Crystal record: Ba4SSe3 (R-3m)

Ba4SSe3 was built from Pb4SSe3 (R-3m; itself a constructed crystal) by replacing Pb by Ba.

Method
PBEsol: plane-wave DFT (our DFT code), gave the structure
HSE06: hybrid DFT (our DFT code), relaxed for itself

Computing times, on virtual CPUs of a shared AMD EPYC server
Method | k-points | One run
PBEsol (our DFT code) | 7×7×7 | 79 s on 1 CPU
r2SCAN (our DFT code) | 7×7×7 | 96 s on 1 CPU
MS-B86bl (VASP) | 7×7×7 | not given
HSE06 (our DFT code) | 4×4×4 | 81 s on 2 CPUs
r2SCAN50+SOC (our DFT code) | 4×4×4 | 4.8 min on 16 CPUs
One run is the wall time to compute the 8-atom cell from scratch, at fixed geometry with those k-points, plus any analysis of its bands, orbitals and charges, which differs between methods. Semilocal runs correct the energies, forces and stresses of HSE06 (our DFT code) and r2SCAN50+SOC (our DFT code) for a coarse k-mesh, and a single run's time leaves them out.

The formation energy's elemental references include the S8 molecule. For the thermal conductivity, force constants were fitted to randomly displaced supercells, with k-meshes of their own, for the phonons' Boltzmann equation with three-phonon, four-phonon and isotope scattering. The crystal is perfect, ordered and at its 0 K volume, and conduction and scattering by electrons are left out. With r2SCAN or PBEsol, half of about 90 measured crystals came within a fifth and nine in ten within a factor of 2, not counting the softest and most anharmonic, for which no value is given. Heat that tunnels between modes is added, by Wigner's formula. A random alloy can conduct several times less than an ordered one, and tens of times less if its masses differ widely. A learned potential lacks long-range dipole forces, and is typically 10 to 25% from DFT. The HSE06 k-mesh is coarse, which can put its gap about 0.1 eV off.

Structure
The crystal is trigonal (R-3m). Its primitive cell in POSCAR format:
Ba4SSe3
1.0
-2.2953 3.9756 0
2.2953 3.9756 0
-2.2953 -1.3252 -15.0029
S Se Ba
1 3 4
Direct
0.5 0 0.5
0 0 0
0.2486 0.5027 0.2541
0.7514 0.4973 0.7459
0.1271 0.7459 0.6188
0.8729 0.2541 0.3812
0.3757 0.2486 0.8729
0.6243 0.7514 0.1271

Stability
At 0 K, PBEsol finds no imaginary vibration at the zone centre.

Properties
Method | Band gap (eV) | Formation energy (eV/atom) | Volume per atom (Å³) | Mean lattice thermal conductivity at 300 K (W/(m K))
PBEsol | 1.85 | −2.092 | 34.23 | 4.63
HSE06 | 2.85 | −2.298 | 35.57 | n/a

In PBEsol the gap is indirect; the valence edge is mainly Se p; the conduction edge is mainly Ba d. r2SCAN50 typically makes a semiconductor's gap 2.2 eV too wide. The hybrid r2SCAN50+SOC in our DFT code disagrees on the band gap, giving 5.00 eV.